Relaxed crystal structures

Rb2TlVO4 (Imm2), relaxed in r2SCAN:
{"group": "Imm2", "cell": {"a": 6.008, "b": 8.39, "c": 6.449}, "sites": [["Rb", "4d", 0, 0.2416, 0], ["Tl", "2a", 0, 0, 0.4904], ["V", "2b", 0, 0.5, 0.5627], ["O", "4c", 0.2664, 0, 0.2193], ["O", "4d", 0, 0.3314, 0.416]]}

V5O3 (I4/mmm), relaxed in r2SCAN:
{"group": "I4/mmm", "cell": {"a": 3.028, "c": 18.814}, "sites": [["V", "2a", 0, 0, 0], ["V", "4e", 0, 0, 0.3795], ["V", "4e", 0, 0, 0.2156], ["O", "2b", 0, 0, 0.5], ["O", "4e", 0, 0, 0.1092]]}

V7O5 (I4/mmm), relaxed in r2SCAN:
{"group": "I4/mmm", "cell": {"a": 3.009, "c": 27.489}, "sites": [["V", "2a", 0, 0, 0], ["V", "4e", 0, 0, 0.4217], ["V", "4e", 0, 0, 0.1626], ["V", "4e", 0, 0, 0.2731], ["O", "2b", 0, 0, 0.5], ["O", "4e", 0, 0, 0.0791], ["O", "4e", 0, 0, 0.3465]]}

Rb3V3O8 (P-3m1), relaxed in r2SCAN:
{"group": "P-3m1", "cell": {"a": 5.712, "c": 7.773}, "sites": [["V", "1a", 0, 0, 0], ["V", "2d", "1/3", "2/3", 0.2196], ["Rb", "1b", 0, 0, 0.5], ["Rb", "2d", "1/3", "2/3", 0.7864], ["O", "2d", "1/3", "2/3", 0.4324], ["O", "6i", 0.1669, 0.8331, 0.1474]]}
